Relaxed structures: I-42d ZnSnSb2(110) on Pnma YF3(010)

1 cell of ZnSnSb2(110) on 2 of YF3(010), with [1-1-1] along [101]; the film is strained by +1.0% and −2.4% in the plane and +0.2% along its normal. The learned potential PET-MAD placed the film on the substrate, for up to three pairs of terminations. DFT then relaxed up to 6 Å on each side of the interface, with the rest of the substrate held and the rest of the film rigid, and the same atoms of each slab alone.

The interface (72 F, 20 Sb, 10 Sn, 24 Y and 10 Zn atoms), relaxed in r2SCAN+rVV10:
136
Lattice="4.3396 6.3697 0 -4.3396 6.3697 0 0 0 56" pbc="T T F"
F -0.599 1.006 6.916
F -1.571 4.191 6.916
F 2.769 4.191 6.916
F -0.599 7.376 6.916
F 0.448 3.318 8.141
F -2.614 6.501 8.141
F 1.725 6.501 8.141
F 0.448 9.688 8.141
Y -0.341 5.559 8.184
Y -1.828 8.745 8.185
Y 2.512 8.745 8.185
Y -0.341 11.929 8.184
F -0.55 1.052 9.501
F -1.619 4.237 9.502
F 2.72 4.237 9.502
F -0.55 7.422 9.501
F 0.52 5.327 10.336
F -2.689 8.51 10.336
F 1.651 8.51 10.336
F 0.52 11.697 10.336
Y 0.273 0.836 11.628
F -0.369 3.051 11.637
Y -2.446 4.021 11.628
Y 1.893 4.021 11.628
F -1.799 6.234 11.637
F 2.541 6.234 11.637
Y 0.273 7.206 11.628
F -0.369 9.421 11.637
F 0.511 5.311 12.916
F -2.68 8.496 12.916
F 1.659 8.496 12.916
F 0.511 11.681 12.916
F -0.511 1.058 13.778
F -1.659 4.243 13.778
F 2.68 4.243 13.778
F -0.511 7.428 13.778
F 0.369 3.319 15.056
Y -0.272 5.535 15.056
F -2.539 6.504 15.056
F 1.801 6.504 15.056
Y -1.898 8.72 15.056
Y 2.441 8.72 15.056
F 0.369 9.689 15.056
Y -0.272 11.905 15.056
F -0.511 1.058 16.334
F -1.659 4.243 16.334
F 2.68 4.243 16.334
F -0.511 7.428 16.334
F 0.511 5.311 17.196
F -2.68 8.496 17.196
F 1.659 8.496 17.196
F 0.511 11.681 17.196
Y 0.272 0.834 18.474
F -0.369 3.051 18.474
Y -2.441 4.019 18.474
Y 1.898 4.019 18.474
F -1.801 6.236 18.474
F 2.539 6.236 18.474
Y 0.272 7.204 18.474
F -0.369 9.42 18.474
F 0.511 5.311 19.751
F -2.68 8.496 19.751
F 1.659 8.496 19.751
F 0.511 11.681 19.751
F -0.511 1.058 20.613
F -1.659 4.243 20.613
F 2.68 4.243 20.613
F -0.511 7.428 20.613
F 0.367 3.328 21.895
Y -0.281 5.546 21.894
F -2.549 6.505 21.888
F 1.794 6.507 21.878
Y -1.893 8.719 21.888
Y 2.446 8.717 21.89
F 0.372 9.699 21.895
Y -0.28 11.912 21.895
F -0.535 1.042 23.196
F -1.673 4.241 23.164
F 2.674 4.242 23.161
F -0.537 7.423 23.193
F 0.533 5.345 24.023
F -2.73 8.489 23.996
F 1.609 8.475 24.01
F 0.514 11.698 24.061
F -0.451 3.055 25.298
Y -2.497 3.981 25.27
Y 1.836 3.997 25.272
F -1.75 6.231 25.332
F -0.435 9.458 25.333
Y 0.323 0.835 25.361
F 2.632 6.217 25.394
Y 0.299 7.192 25.381
F -2.776 8.604 26.538
F 0.634 5.286 26.594
F 1.577 8.601 26.564
F -3.605 5.294 26.721
Sb 3.389 7.253 28.63
Sb -0.75 7.386 28.629
Sn -2.962 5.872 29.186
Zn 1.231 5.919 29.279
Sb 1.46 3.917 30.895
Zn -0.868 8.61 30.927
Sn -0.851 2.346 31.017
Sb 1.163 10.262 31.144
Sb -0.965 7.138 33.09
Zn -3.035 5.536 33.224
Sn 1.314 5.497 33.217
Sb 3.588 7.141 33.345
Sb 1.433 10.319 35.316
Zn -0.856 2.335 35.441
Sn -0.858 8.701 35.44
Sb 1.192 3.951 35.56
Sb 3.361 7.135 37.546
Sn -3.027 5.516 37.665
Zn 1.312 5.522 37.666
Sb -0.738 7.135 37.789
Sb 1.433 3.95 39.772
Sn -0.858 2.331 39.896
Zn -0.856 8.705 39.896
Sb 1.192 10.321 40.016
Sb -0.978 7.135 42.002
Zn -3.028 5.522 42.122
Sn 1.312 5.516 42.121
Sb 3.602 7.135 42.245
Sb 1.433 10.319 44.227
Zn -0.856 2.335 44.352
Sn -0.858 8.701 44.352
Sb 1.193 3.962 44.491
Sb 3.317 7.088 46.412
Sn -3.034 5.523 46.586
Zn 1.3 5.406 46.726
Sb -0.721 7.115 46.682
Sn -0.809 2.762 48.278
Zn -0.946 9.173 48.257
Sb 1.219 10.485 49.039
Sb 1.376 4.188 49.076

The strained slab of I-42d ZnSnSb2(110) alone (20 Sb, 10 Sn and 10 Zn atoms), relaxed in r2SCAN+rVV10:
40
Lattice="4.3396 6.3697 0 -4.3396 6.3697 0 0 0 33.6" pbc="T T F"
Sb -0.798 7.397 6.492
Sb 3.388 7.336 6.581
Sn -2.968 5.992 7.328
Zn 1.229 6.041 7.341
Sb 1.436 3.966 8.897
Zn -0.911 8.599 8.862
Sn -0.876 2.378 9.018
Sb 1.116 10.284 9.173
Sb -0.974 7.17 11.088
Sn 1.305 5.523 11.237
Zn -3.049 5.569 11.255
Sb 3.575 7.176 11.356
Sb 1.421 10.339 13.332
Zn -0.868 2.355 13.457
Sn -0.87 8.721 13.456
Sb 1.18 3.971 13.576
Sb 3.35 7.155 15.562
Sn -3.039 5.536 15.681
Zn 1.3 5.542 15.682
Sb -0.749 7.155 15.805
Sb 1.421 3.97 17.788
Sn -0.87 2.352 17.912
Zn -0.868 8.725 17.912
Sb 1.18 10.341 18.032
Sb -0.99 7.155 20.018
Zn -3.04 5.542 20.138
Sn 1.301 5.536 20.137
Sb 3.59 7.155 20.261
Sb 1.421 10.339 22.243
Zn -0.868 2.355 22.368
Sn -0.87 8.721 22.368
Sb 1.182 3.982 22.507
Sb 3.306 7.108 24.428
Sn -3.046 5.543 24.602
Zn 1.288 5.426 24.742
Sb -0.733 7.135 24.698
Sn -0.82 2.782 26.294
Zn -0.957 9.193 26.273
Sb 1.364 4.208 27.092
Sb 1.208 10.505 27.055
